Relaxed structures: Fm-3m LaS(100) on P4/mmm TiAlN2(001) [rock salt (100)]

1 cell of LaS(100) on 2 of TiAlN2(001), with [01-1] along [110]; the film is strained by −0.3% and −0.3% in the plane and +0.3% along its normal. The learned potential PET-MAD placed the film on the substrate, for up to three pairs of terminations. DFT then relaxed up to 6 Å on each side of the interface, with the rest of the substrate held and the rest of the film rigid, and the same atoms of each slab alone.

The interface (6 Al, 4 La, 12 N, 4 S and 6 Ti atoms), relaxed in r2SCAN+rVV10:
32
Lattice="2.9234 2.9234 0 -2.9234 2.9234 0 0 0 35.84" pbc="T T F"
N 1.457 1.462 6.632
N 1.457 4.386 6.632
Al 0 0.002 6.719
Al 0 2.926 6.719
Ti -1.462 1.462 8.791
Ti 1.461 1.462 8.791
N -0.001 2.923 8.797
N 2.923 2.923 8.797
Al 0 0 10.875
N -1.462 1.462 10.875
N 1.462 1.462 10.875
Al 0 2.923 10.875
Ti 1.461 1.462 12.981
N -0.001 2.923 12.96
N 2.923 2.923 12.964
Ti 1.461 4.385 12.981
N 1.461 1.462 15.072
Al -0.001 2.923 15.119
Al 2.921 2.924 15.087
N 1.459 4.385 15.072
N 2.921 2.924 17.042
Ti 1.459 1.461 17.174
N -0.002 2.924 17.209
Ti 1.46 4.386 17.174
La 0.011 2.923 20.02
S -2.911 2.923 20.113
La -2.901 2.925 23.007
S 0.022 2.925 22.989
S -2.902 2.925 25.931
La 0.024 2.925 25.94
La -2.903 2.926 28.739
S 0.021 2.926 28.991

The strained slab of Fm-3m LaS(100) alone (4 La and 4 S atoms), relaxed in r2SCAN+rVV10:
8
Lattice="2.9234 2.9234 0 -2.9234 2.9234 0 0 0 22.4" pbc="T T F"
S -2.872 2.927 6.7
La 0.051 2.927 6.966
La -2.871 2.925 9.75
S 0.053 2.925 9.76
S -2.873 2.923 12.655
La 0.053 2.923 12.664
La -2.874 2.924 15.463
S 0.05 2.924 15.715

The interface (6 Al, 4 La, 12 N, 4 S and 6 Ti atoms), relaxed in r2SCAN+rVV10:
32
Lattice="2.9234 2.9234 0 -2.9234 2.9234 0 0 0 35.84" pbc="T T F"
N -0.005 2.923 6.712
N 2.918 2.923 6.712
Ti 1.457 1.46 6.762
Ti 1.457 4.384 6.762
Al 0 0 8.769
N 1.46 1.462 8.769
Al 0 2.924 8.769
N 1.46 4.385 8.769
N 0 0 10.849
Ti -1.462 1.462 10.849
Ti 1.462 1.462 10.849
N 0 2.923 10.849
N -1.462 1.461 12.946
Al 0 0 12.973
N 1.462 1.462 12.951
Al 0 2.923 12.973
N 0 0 15.053
Ti -1.462 1.462 15.078
N 0 2.923 15.053
Ti -1.461 4.385 15.076
N -1.461 1.462 17.126
Al 0 0 17.153
Al 0.001 2.923 17.153
N -1.461 4.384 17.292
La -1.457 4.377 20.101
S 1.466 4.376 20.245
S -1.455 4.374 23.084
La 1.468 4.374 23.145
S 1.467 4.373 26.043
La -1.454 4.373 26.053
La 1.466 4.374 28.852
S -1.456 4.374 29.103
